Relaxed point defects in Ti5Sn2N3 (R-3m)

Each is one defect in a periodic cell, named by the atoms that it adds and removes. Nearby atoms may have rearranged, and its site needn't be the most stable one. Unless it was free, the lattice is the bulk crystal's, which may come from another functional.

S in place of one N atom (N26SSn18Ti45), relaxed in r2SCAN:
90
Lattice="-3.0861 3.5635 16.1221 -7.7153 -4.4544 16.1221 -1.5431 -0.8909 32.2441" pbc="T T T"
Ti -0.001 -0.001 0.005
Ti -3.073 -1.774 6.936
Ti -1.543 0.879 6.935
N -1.543 -0.891 8.052
Sn -3.068 -1.771 11.542
Sn -1.543 0.869 11.543
Ti -4.634 -2.675 13.819
Ti -3.096 0.001 13.833
N -6.174 -3.565 14.902
N -4.631 -0.892 14.902
N -1.541 -0.89 14.904
N -3.084 1.785 14.903
Ti -3.086 -1.782 16.122
Ti -1.544 0.891 16.131
N -4.631 -2.674 17.34
N -3.084 0.001 17.342
Ti -6.177 -3.566 18.413
Ti -4.625 -0.882 18.411
Ti -1.538 -0.888 18.425
Ti -3.085 1.784 18.43
Sn -7.718 -4.456 20.74
Sn -6.154 -1.793 20.701
Sn -3.105 -1.793 20.702
Sn -4.631 0.891 20.739
Ti -6.16 -3.556 23.049
Ti -7.565 -0.975 23
Ti -1.69 -0.976 23.001
Ti -4.628 -0.903 23.048
Ti -3.096 1.788 23.057
N -7.695 -2.708 24.183
N -4.629 -2.673 24.192
N -6.131 0.001 24.182
N -3.127 -0.001 24.184
Ti -7.728 -4.462 25.317
Ti -6.162 -1.788 25.309
Ti -3.099 -1.789 25.308
Ti -4.63 0.903 25.318
Sn -6.17 -3.562 27.626
Sn -7.713 -0.893 27.62
Sn -4.628 -0.891 27.628
Sn -1.545 -0.892 27.621
Sn -3.105 1.793 27.665
Ti -9.26 -1.78 29.944
Ti -6.174 -1.784 29.937
Ti -3.088 -1.783 29.939
Ti -7.71 -4.452 29.953
Ti -4.633 0.882 29.955
N -7.718 -2.67 31.025
N -4.628 -2.672 31.023
N -6.174 -0.001 31.024
N -3.082 0 31.025
Ti -6.171 -3.563 32.24
Ti -7.715 -0.891 32.235
Ti -4.627 -0.895 32.244
Ti -3.086 1.781 32.254
N -7.713 -4.453 33.464
N -9.255 -1.784 33.463
N -6.174 -1.785 33.463
N -3.087 -1.782 33.465
N -4.627 0.892 33.464
Ti -7.713 -2.675 34.544
Ti -4.627 -2.671 34.549
Ti -6.163 -0.001 34.533
Ti -3.084 0 34.552
Sn -7.715 -0.869 36.823
Sn -9.261 -3.561 36.868
Sn -6.17 -3.562 36.868
Sn -4.63 -0.892 36.861
Ti -7.713 -2.501 39.122
Ti -6.182 0.007 39.17
S -7.715 -4.454 40.305
N -9.279 -1.746 40.305
N -6.151 -1.746 40.304
N -4.65 0.856 40.306
Ti -7.715 -0.879 41.432
Ti -4.619 -0.898 41.44
Ti -9.408 -3.479 41.488
Ti -6.025 -3.478 41.487
Sn -7.716 -2.669 43.742
Sn -6.172 0.001 43.75
Ti -9.258 -3.566 46.066
Ti -7.718 -0.891 46.059
N -9.258 -1.786 47.147
Ti -7.715 -2.672 48.357
Ti -6.175 0.004 48.366
N -9.259 -3.56 49.586
N -7.719 -0.891 49.585
Ti -9.259 -1.779 50.666
Sn -10.801 -2.676 52.99
Ti -10.803 -2.845 57.61
